Relaxed structures: amorphous Sn78In14Zn8 oxide

A learned potential made each cell by melting and quenching, and DFT then relaxed it at 0 K.

A cell of the glass, with its volume free (In4O63Sn27Zn3), relaxed in r2SCAN+rVV10:
97
Lattice="10.7769 0 0 0 10.7769 0 0 0 10.7769" pbc="T T T"
O 5.026 0.82 0.124
O 1.255 8.282 0.139
Sn 8.408 10.515 0.279
O 6.837 4.005 0.443
O 3.632 6.004 0.359
Zn 0.371 6.593 0.361
O 2.048 10.698 0.391
O 3.681 3.183 0.598
O 9.142 6.562 0.756
O 4.273 8.935 0.906
O 6.792 9.615 1.092
O 7.902 1.465 1.245
O 9.452 3.975 1.199
O 1.247 4.967 1.188
In 2.571 1.656 1.36
O 9.985 10.16 1.411
Zn 5.973 0.975 1.749
O 0.549 2.159 1.734
Sn 2.39 9.042 1.653
Sn 7.769 3.32 2.195
Sn 3.216 5.709 2.453
O 1.826 7.284 2.516
Sn 5.523 8.792 2.625
O 4.86 6.913 2.684
Sn 0.356 3.863 2.833
Sn 8.94 6.709 2.817
O 1.358 10.281 3.006
O 2.46 3.912 3.132
O 7.641 5.166 3.055
O 7.252 7.72 3.092
O 3.346 1.338 3.317
O 6.308 2.369 3.256
O 4.871 4.61 3.305
Sn 10.137 10.266 3.326
O 5.726 10.623 3.313
O 3.586 9.157 3.358
O 10.57 5.723 3.485
O 9.281 2.977 3.564
O 10.118 8.238 3.585
Sn 6.103 6.083 4.061
O 8.212 10.136 4.126
Sn 4.226 2.948 4.164
Sn 0.946 7.252 4.477
Sn 6.805 0.838 4.65
O 2.68 6.172 4.606
Sn 2.748 10.519 4.56
O 10.382 0.721 4.823
O 0.653 3.483 4.865
O 5.806 8.025 5.044
O 8.513 6.882 5.342
O 5.097 1.585 5.439
O 1.265 9.048 5.406
Sn 9.723 2.668 5.545
Sn 7.826 8.741 5.602
Sn 2.024 4.67 5.803
O 6.212 5.174 5.805
O 7.918 1.914 5.887
O 3.581 3.559 5.913
O 1.907 0.852 6.049
O 3.98 9.972 6.079
O 0.699 6.193 6.315
O 6.649 10.371 6.361
Sn 0.239 10.464 6.518
O 9.196 4.381 6.667
Sn 4.973 8.398 6.875
O 9.205 9.644 6.904
Sn 7.685 5.774 6.952
Sn 4.844 0.736 7.249
O 10.199 1.564 7.276
O 6.991 7.818 7.336
O 1.274 3.849 7.49
In 8.11 0.767 7.742
O 4.089 6.95 7.821
In 1.664 1.849 7.981
Sn 10.617 5.186 7.966
O 6.305 1.8 8.248
O 4.777 9.77 8.405
O 1.121 10.45 8.351
O 3.632 1.68 8.464
O 9.031 6.39 8.534
O 6.739 5.256 8.817
Zn 8.056 8.266 8.934
O 4.064 4.429 9.045
O 7.32 10.31 9.35
O 9.536 3.91 9.375
O 1.062 5.755 9.445
Sn 4.959 6.197 9.454
In 5.107 2.673 9.792
O 1.379 2.715 9.946
O 9.837 0.879 9.99
O 6.171 7.714 9.975
O 9.458 9.019 9.976
Sn 0.446 9.939 10.147
Sn 2.443 4.486 10.313
Sn 8.218 5.167 10.284
Sn 5.486 9.682 10.251
Sn 10.337 2.634 10.762

A cell of the glass, with its volume free (In6O65Sn27Zn2), relaxed in r2SCAN+rVV10:
100
Lattice="10.8053 0 0 0 10.8053 0 0 0 10.8053" pbc="T T T"
Sn 4.924 6.575 0.098
O 1.46 1.468 0.151
Sn 5.551 2.967 0.16
O 2.91 5.885 0.155
O 6.263 9.064 0.339
O 7.604 2.429 0.411
O 0.427 7.054 0.681
O 3.063 10.18 0.661
Sn 9.383 3.422 0.794
O 5.876 4.897 0.785
O 0.515 4.261 1.067
O 10.196 10.006 1.522
O 10.21 1.793 1.703
O 2.606 7.944 1.705
Sn 1.348 2.554 1.833
O 8.118 7.502 1.781
Sn 1.793 5.921 1.922
O 5.267 2.257 2.021
O 5.374 7.147 2.072
In 10.136 8.064 2.216
O 2.785 3.95 2.252
In 7.153 5.697 2.272
Sn 6.653 8.84 2.299
O 7.53 10.597 2.257
O 8.775 4.419 2.458
Sn 2.875 9.911 2.732
O 4.978 10.124 2.707
Zn 9.283 0.446 2.87
O 2.101 1.117 3.145
O 0.163 6.257 3.212
Sn 6.291 0.899 3.392
Sn 4.312 3.424 3.369
O 1.082 9.109 3.376
O 5.959 4.542 3.644
O 8.008 1.94 3.694
O 0.443 3.254 3.715
O 2.921 6.164 3.679
O 9.256 8.897 3.983
Sn 9.894 4.786 4.107
In 4.488 7.516 4.127
O 6.491 8.183 4.248
O 4.794 1.783 4.433
O 8.161 6.091 4.551
O 10.395 0.501 4.748
O 3.403 9.258 4.672
Sn 1.143 1.865 4.97
O 2.989 3.476 5.054
Sn 0.16 9.362 5.074
O 7.111 10.744 5.09
Sn 8.201 7.933 5.39
O 8.681 3.87 5.543
Sn 6.757 4.756 5.503
In 2.31 5.424 5.481
O 4.904 6.002 5.53
In 8.626 1.695 5.66
O 0.285 5.151 5.781
O 2.535 1.015 6.062
Sn 4.179 2.321 6.354
O 5.908 3.255 6.427
O 9.995 8.186 6.368
O 10.732 2.368 6.537
O 1.34 9.43 6.699
Sn 3.235 9.973 6.692
O 4.821 0.484 6.872
O 4.69 8.555 6.913
Sn 6.494 10.251 6.893
O 7.471 8.535 7.119
O 6.782 5.866 7.214
O 7.847 0.908 7.436
Sn 10.299 4.141 7.363
O 2.931 5.877 7.372
Sn 4.852 6.66 7.435
O 3.063 2.971 7.933
O 9.4 5.855 8.041
O 8.589 3.446 8.114
Zn 0.092 8.719 8.131
O 3.217 10.392 8.746
O 6.214 9.875 8.831
Sn 7.577 5.103 8.921
O 0.792 4.589 8.955
O 1.28 7.347 9.032
Sn 2.835 4.71 9.142
O 4.725 5.547 9.099
Sn 7.983 1.813 9.231
O 6.419 3.391 9.188
In 2.934 1.526 9.522
O 9.478 8.059 9.542
Sn 10.485 6.273 9.737
Sn 7.685 8.787 9.663
O 0.732 9.852 9.722
O 6.771 6.883 9.753
O 9.896 2.163 9.92
O 3.987 8.107 9.934
O 8.582 10.685 9.902
O 5.037 1.165 10.154
Sn 4.721 10.014 10.192
O 3.562 3.336 10.482
O 8.921 5.106 10.535
Sn 2.001 8.471 10.592
Sn 10.455 0.368 10.764

A cell of the glass, with its volume free (In4O63Sn27Zn3), relaxed in r2SCAN+rVV10:
97
Lattice="10.7381 0 0 0 10.7381 0 0 0 10.7381" pbc="T T T"
O 0.298 2.827 0.111
Sn 2.868 9.261 0.228
O 5.52 2.567 0.393
Sn 3.726 6.135 0.395
Sn 7.419 1.674 0.541
O 2.926 2.012 0.477
Sn 6.901 6.396 0.527
O 1.195 0.045 0.767
Zn 7.582 9.383 0.803
O 4.233 10.414 1.032
O 8.433 3.357 1.084
O 8.916 10.736 1.251
In 1.761 3.674 1.384
Sn 0.454 6.626 1.431
O 3.951 7.898 1.372
O 1.313 8.451 1.468
Sn 4.441 1.444 1.796
O 2.213 5.709 1.802
O 5.341 5.781 1.945
Sn 10.584 9.864 1.909
O 8.09 5.853 2.065
O 9.713 7.937 2.116
O 6.835 8.094 2.054
O 6.461 1.091 2.29
O 10.605 4.918 2.485
O 4.021 3.351 2.919
Sn 8.714 4.142 2.918
Sn 5.006 7.794 3.067
O 1.225 2.574 3.172
O 9.142 2.158 3.352
Sn 8.265 7.331 3.499
O 3.571 0.87 3.578
O 6.917 3.484 3.603
Sn 5.317 4.761 3.676
O 0.245 10.395 3.806
Sn 7.426 1.313 4.043
O 3.973 6.345 4.161
O 5.074 9.329 4.196
O 7.794 10.107 4.245
O 6.48 6.801 4.327
Sn 2.819 2.57 4.422
Zn 0.486 5.117 4.368
Sn 10.66 1.59 4.525
O 8.877 5.425 4.553
O 1.262 6.87 4.772
O 9.324 8.101 4.957
O 2.285 4.348 5.204
Sn 4.338 0.039 5.287
In 0.741 8.806 5.354
O 6.085 1.279 5.455
O 10.453 3.658 5.531
O 5.355 4.588 5.655
O 9.162 1.077 5.809
O 1.443 1.659 5.753
Sn 2.791 6.184 5.9
O 2.65 9.753 5.892
O 3.87 2.03 6.052
Sn 8.425 9.625 6.067
In 6.059 6.633 6.406
Sn 8.975 4.663 6.519
Sn 5.61 2.877 6.801
O 7.69 3.044 6.796
O 10.267 9.605 6.799
O 4.171 7.206 6.921
O 5.011 9.899 6.977
In 1.348 3.319 7.107
O 7.422 8.223 7.195
O 1.654 7.854 7.316
O 7.494 5.649 7.448
O 10.013 6.15 7.533
O 1.961 5.258 7.611
O 7.714 0.021 7.713
Sn 3.296 8.966 7.702
Sn 8.905 1.664 7.797
O 10.051 3.494 8.107
O 4.832 4.096 8.149
O 5.293 1.555 8.469
O 2.374 2.322 8.637
Sn 8.504 7.112 8.601
Zn 0.107 9.637 8.601
Sn 0.937 6.587 8.747
Sn 5.938 10.41 8.69
O 10.439 0.795 8.819
O 2.04 10.068 9.157
O 10.255 7.984 9.383
O 4.464 9.135 9.362
O 8.197 2.39 9.555
Sn 4.154 2.963 9.597
Sn 1.302 1.286 9.959
O 8.297 5.509 9.982
O 2.441 7.333 9.985
Sn 9.513 3.925 10.123
O 5.389 6.128 10.067
O 7.528 7.989 10.144
O 0.221 5.54 10.433
O 6.771 10.729 10.438
O 3.062 4.407 10.479

A cell of the glass, with its volume free (In6O66Sn27Zn3), relaxed in r2SCAN+rVV10:
102
Lattice="10.8857 0 0 0 10.8857 0 0 0 10.8857" pbc="T T T"
Sn 0.075 6.779 0.018
Sn 2.152 3.655 0.104
Sn 6.712 6.919 0.141
O 4.654 7.06 0.294
O 5.451 0.57 0.484
O 1.825 7.733 0.513
O 8.729 0.37 0.579
O 10.148 8.563 0.746
O 3.615 9.649 0.697
O 0.945 0.398 0.839
Sn 10.197 1.733 0.857
O 8.651 3.103 0.911
O 5.467 3.551 0.937
O 6.896 8.777 0.855
O 3.188 2.156 1.006
In 6.996 1.797 1.072
O 0.607 3.194 1.339
Sn 0.968 9.439 1.499
O 2.455 5.002 1.609
Sn 8.606 9.639 1.717
O 7.321 5.759 1.834
Sn 5.391 9.948 1.762
O 10.558 6.053 1.878
In 3.185 6.909 2.149
Sn 5.77 4.354 2.695
O 7.07 10.721 2.672
Sn 0.8 4.562 2.816
O 10.383 9.913 2.875
O 9.937 1.661 2.989
In 3.012 1.807 2.988
O 4.871 6.069 3.025
O 8.31 8.148 3.031
O 2.081 8.622 2.974
O 7.054 2.894 3.087
Sn 8.892 6.14 3.084
O 4.821 8.551 3.118
O 4.433 0.197 3.385
O 4.345 3.266 3.653
O 9.801 4.389 3.698
O 1.774 6.015 3.881
O 1.754 3.253 4.027
O 1.905 0.285 4.076
Sn 8.682 2.677 4.233
Sn 10.824 0.383 4.289
Sn 3.304 9.563 4.282
Zn 6.185 0.247 4.607
O 10.092 7.115 4.572
O 7.488 6.451 4.708
Sn 5.542 7.178 4.673
O 7.923 0.974 5.029
Sn 8.56 8.396 5.027
Sn 3.304 4.178 5.133
O 3.671 7.701 5.194
O 5.218 5.053 5.272
O 6.591 9.042 5.367
Sn 0.952 6.803 5.544
O 9.786 9.961 5.528
O 8.143 3.974 5.644
O 10.29 1.748 5.688
O 3.779 10.069 6.144
O 5.479 1.334 6.154
O 2.42 5.559 6.301
O 1.369 8.607 6.309
O 3.046 2.881 6.573
Sn 6.707 4.999 6.634
Zn 9.753 4.208 6.736
Sn 8.909 0.506 6.756
Sn 3.592 1.032 6.88
O 5.937 6.909 6.873
O 8.537 8.187 7.019
O 10.722 6.089 7.105
Zn 3.577 8.131 7.074
O 1.661 0.495 7.275
O 0.464 3.613 7.537
O 8.329 2.177 7.679
Sn 6.6 8.686 7.701
O 5.718 3.7 7.804
O 7.254 10.605 7.759
O 8.335 5.113 7.909
Sn 6.396 1.658 7.952
Sn 0.864 9.502 8.034
O 10.273 0.011 8.233
In 1.834 5.175 8.224
Sn 0.517 1.832 8.329
Sn 9.214 6.898 8.379
O 2.678 7.166 8.532
O 4.802 8.883 8.559
O 4.513 1.16 8.683
O 10.787 7.993 9.071
O 7.503 7.773 9.294
O 2.248 9.818 9.427
O 2.003 2.111 9.613
O 3.459 4.43 9.622
O 10.165 2.417 9.803
O 6.781 2.469 9.814
Sn 5.32 3.902 9.842
In 8.575 3.886 9.843
O 6.714 5.261 9.97
Sn 3.466 8.248 10.021
O 0.953 5.131 10.102
O 9.256 5.985 10.22
In 3.386 0.633 10.451

A cell of the glass, with its volume free (In4O65Sn28Zn3), relaxed in r2SCAN+rVV10:
100
Lattice="10.9111 0 0 0 10.9111 0 0 0 10.9111" pbc="T T T"
Sn 10.094 7.183 0.038
O 2.548 8.15 0.085
In 8.455 3.041 0.224
O 2.128 0.173 0.294
Sn 6.977 7.039 0.332
O 8.489 0.85 0.571
Zn 1.392 5.063 0.606
O 9.562 9.167 0.582
Sn 3.647 9.834 0.558
Sn 0.185 10.508 0.671
Sn 5.212 3.722 0.89
O 4.185 2.06 1.028
Sn 2.286 1.888 1.433
O 5.366 10.352 1.428
O 6.879 2.756 1.542
O 0.333 6.55 1.531
O 8.611 6.851 1.527
O 0.231 1.349 1.623
O 9.624 3.931 1.707
O 5.776 7.171 1.885
In 7.016 0.657 2.094
O 2.667 5.795 2.116
O 0.895 9.355 2.14
Sn 1.951 7.641 2.268
O 3.581 8.814 2.394
O 1.614 3.356 2.707
O 4.879 4.416 2.727
Sn 5.602 8.924 2.888
O 7.52 9.675 2.875
Sn 10.521 2.641 3.007
Sn 9.23 5.549 2.956
O 2.663 0.672 3.106
Zn 9.219 8.801 3.126
O 5.791 1.516 3.596
O 8.714 1.735 3.583
O 7.424 5.093 3.608
Sn 3.006 4.552 3.673
Zn 5.773 6.09 3.692
In 7.037 3.111 3.886
O 10.187 10.272 3.931
O 9.839 7.097 4.044
O 10.024 4.184 4.234
O 1.564 7.969 4.316
In 1.343 10.191 4.276
O 5.02 10.093 4.446
Sn 4.083 1.001 4.53
O 6.306 7.877 4.536
O 4.03 6.017 4.716
O 0.355 1.894 4.77
O 3.758 3.063 4.872
O 1.481 4.986 5.075
Sn 9.502 0.657 5.28
Sn 0.39 6.786 5.522
O 2.675 0.013 5.712
Sn 6.377 9.478 5.794
O 6.775 3.009 5.943
Sn 0.174 3.559 5.943
O 7.695 0.07 6.016
O 4.754 1.265 6.533
O 9.333 2.304 6.523
O 10.904 10.757 6.464
Sn 4.879 3.251 6.647
Sn 3.604 6.133 6.648
O 10.245 5.303 6.67
O 10.158 7.988 6.713
O 5.441 5.304 7.021
O 1.777 6.88 7.024
O 4.963 9.733 7.188
O 3.183 4.215 7.299
O 6.821 8.073 7.274
Sn 7.601 1.963 7.555
Sn 3.382 0.068 7.663
Sn 8.593 7.39 7.818
O 0.63 3.434 7.968
O 8.039 5.418 8.032
O 3.949 7.459 8.133
Sn 10.874 9.68 8.07
O 1.966 9.528 8.241
O 6.05 3.034 8.393
O 8.908 9.336 8.384
Sn 9.889 4.508 8.541
O 2.941 1.72 8.617
O 7.202 0.526 8.821
Sn 5.515 8.664 8.808
Sn 6.124 4.985 8.929
O 8.753 2.959 9.109
Sn 2.492 3.6 9.111
Sn 2.162 7.521 9.073
O 0.196 7.931 9.355
O 2.015 5.589 9.644
O 4.249 10.024 9.576
O 10.48 0.011 9.701
O 5.723 6.827 9.703
O 8.461 7.145 9.832
O 4.408 4.272 10.015
Sn 8.359 10.366 10.032
O 10.27 5.208 10.32
O 6.806 9.05 10.408
O 1.683 3.23 10.906
O 6.898 4.841 10.892

A cell of the glass, with its volume free (In6O66Sn27Zn3), relaxed in r2SCAN+rVV10:
102
Lattice="10.8895 0 0 0 10.8895 0 0 0 10.8895" pbc="T T T"
Zn 3.893 1.511 0.044
O 10.1 7.818 0.123
Sn 4.099 4.68 0.447
Zn 8.769 0.792 0.486
Sn 7.445 3.677 0.531
O 1.847 1.822 0.762
In 0.482 3.643 0.885
O 0.299 5.711 0.911
O 4.77 8.368 0.892
O 10.275 10.831 1.13
O 5.565 3.504 1.281
O 7.778 8.019 1.255
O 7.685 5.484 1.484
Sn 6.153 6.883 1.6
Sn 9.47 6.587 1.712
O 2.566 4.136 1.778
O 1.808 10.197 1.792
Sn 3.026 8.625 1.861
O 4.123 1.335 2.067
O 4.511 5.848 2.147
O 7.978 2.664 2.31
Sn 2.315 2.098 2.737
O 0.189 2.652 2.658
Sn 0.002 9.919 2.723
O 2.135 7.124 2.787
In 5.959 1.974 2.888
O 9.934 5.239 3.076
O 10.145 8.013 3.076
Sn 2.979 5.373 3.422
O 6.436 7.45 3.521
O 4.052 9.307 3.538
O 6.737 0.049 3.727
Sn 9.33 3.453 3.661
O 10.053 0.244 4.009
O 2.886 3.439 4.239
O 1.192 9.217 4.185
O 2.053 0.843 4.311
Sn 5.903 9.227 4.395
O 5.595 2.931 4.7
Sn 0.464 7.406 4.704
O 1.535 5.699 4.814
O 8.277 2.015 4.922
O 7.896 4.536 4.886
O 4.318 5.561 5.007
Sn 2.844 9.963 5.045
Sn 8.439 0.082 5.127
O 10.677 3.168 5.151
In 6.511 6.097 5.185
O 7.694 9.192 5.468
O 10.137 6.075 5.687
In 0.547 1.269 5.758
Sn 4.121 3.6 5.909
O 5.463 7.961 5.935
O 2.461 8.069 6.038
O 4.556 10.468 6.021
Sn 7.158 3.119 6.139
Sn 0.593 4.569 6.279
O 10.701 8.379 6.428
Zn 3.853 6.845 6.498
O 9.847 0.248 6.611
O 5.862 4.618 6.837
O 1.901 10.643 6.756
O 3.278 2.088 6.999
O 7.528 6.641 7.01
O 5.8 2.032 7.136
O 2.525 4.536 7.108
In 6.761 8.855 7.392
O 0.604 2.638 7.46
Sn 9.549 6.833 7.504
Sn 1.394 8.827 7.655
O 7.445 0.012 7.753
Sn 3.778 0.248 7.843
O 8.328 2.65 7.843
O 10.136 4.891 7.831
O 4.648 6.524 8.223
O 8.832 8.601 8.224
O 0.718 7.052 8.491
O 3.361 9.122 8.482
Sn 9.402 10.604 8.479
Sn 2.322 2.995 8.6
Sn 6.464 5.667 8.63
Sn 6.682 1.667 8.861
Sn 9.984 3.186 8.902
O 0.333 9.814 9.048
O 2.428 0.995 9.251
O 5.014 0.621 9.416
O 8.27 6.323 9.44
O 6.222 8.354 9.352
O 6.656 3.871 9.509
O 10.107 1.281 9.612
O 0.911 3.826 9.74
Sn 4.24 7.746 9.815
O 3.828 3.292 9.919
Sn 8.191 8.238 10.197
O 8.365 10.187 10.184
O 2.941 6.112 10.391
Sn 1.029 6.916 10.452
O 5.562 6.074 10.627
In 1.018 0.133 10.655
O 7.24 1.704 10.794
O 9.375 3.662 10.801
O 2.263 8.493 10.811
